Relaxed surfaces of Cs2AgYBr6 (I4/m)

Miller indices refer to the conventional cell with roughly a = 8.0 Å, c = 11.4 Å. A slab's termination, or an adsorbate's site, needn't be the most stable one. Unless it was free, the lattice is the bulk crystal's, which may come from another functional.

A (101) slab (4 Ag, 24 Br, 8 Cs and 4 Y atoms), relaxed in r2SCAN with the first 18 atoms held:
40
Lattice="7.9684 0 0 -0.0395 13.7788 0 0 0 29.3814" pbc="T T F"
Br 4.129 0.036 12.945
Br 0.125 6.926 12.945
Br 1.976 3.449 13.044
Br 5.94 10.338 13.044
Cs 3.984 6.878 13.066
Cs -0.02 13.767 13.066
Br 6.008 3.59 13.15
Br 2.004 10.48 13.15
Ag 4.004 2.281 14.691
Ag 0 9.171 14.691
Br 2 0.972 16.231
Br 5.965 7.862 16.231
Br 6.032 1.114 16.337
Cs 0.02 4.574 16.316
Br 2.028 8.003 16.337
Cs 3.984 11.463 16.316
Br 3.879 4.526 16.436
Br 7.843 11.416 16.436
Br 6.01 11.979 9.481
Br 2.485 12.862 9.501
Ag 0.019 13.568 9.537
Br 7.722 2.361 9.711
Br 1.951 5.617 9.763
Br 5.927 5.777 9.932
Cs -0.021 8.868 9.919
Br 3.687 9.096 10.008
Cs 3.978 2.6 10.088
Y -0.012 4.647 11.374
Y 3.979 11.395 11.402
Y 0.025 0.057 17.979
Y 4.016 6.805 18.007
Cs 0.026 8.852 19.294
Br 0.316 2.356 19.374
Br 6.046 5.675 19.449
Cs 4.025 2.584 19.463
Br 2.053 5.835 19.618
Br 4.25 9.091 19.671
Ag 3.945 11.662 19.844
Br 1.479 12.368 19.881
Br 5.923 13.252 19.9

A (101) slab (2 Ag, 12 Br, 4 Cs and 2 Y atoms), relaxed in r2SCAN with the first 10 atoms held:
20
Lattice="7.9486 0 0 -3.9743 6.9065 0 0 0 27.8411" pbc="T T F"
Br 1.883 1.228 11.405
Cs 0 4.597 11.525
Br 3.974 4.566 11.504
Br 5.815 1.084 11.61
Ag 0 0 13.15
Br -1.84 5.823 14.691
Br 0 2.34 14.797
Cs 3.974 2.31 14.776
Br 2.091 5.679 14.896
Y 0 4.62 16.401
Br 2.045 3.533 8.275
Br -0.019 6.831 8.38
Cs 3.959 6.876 8.386
Br -1.836 3.378 8.452
Y 3.971 2.287 9.678
Cs 0.017 0.05 17.638
Ag 3.779 2.323 18.248
Br -2.102 3.862 18.164
Br 0.29 6.718 18.309
Br 1.455 3.313 18.492

A (001) slab (3 Ag, 18 Br, 6 Cs and 3 Y atoms), relaxed in r2SCAN:
30
Lattice="7.9486 0 0 0 7.9486 0 0 0 33.3254" pbc="T T F"
Br 3.974 3.974 8.13
Cs 0 3.974 8.597
Y 3.974 3.974 10.864
Br 1.961 2.007 10.956
Br 5.982 2.001 10.953
Br 1.966 5.948 10.953
Br 5.988 5.941 10.956
Ag 0 0 11.145
Cs 3.974 0 13.739
Br 3.974 3.974 13.699
Cs 0 3.974 13.811
Br 0 0 13.901
Y 0 0 16.663
Br 2.144 1.792 16.663
Br 6.152 2.141 16.663
Ag 3.974 3.974 16.663
Br 1.796 5.808 16.663
Br 5.805 6.156 16.663
Br 0 0 19.425
Cs 0 3.974 19.515
Cs 3.974 0 19.586
Br 3.974 3.974 19.627
Ag 0 0 22.18
Br 1.961 2.007 22.369
Br 5.982 2.001 22.373
Br 1.966 5.948 22.373
Br 5.988 5.941 22.369
Y 3.974 3.974 22.461
Cs 0 3.974 24.729
Br 3.974 3.974 25.195
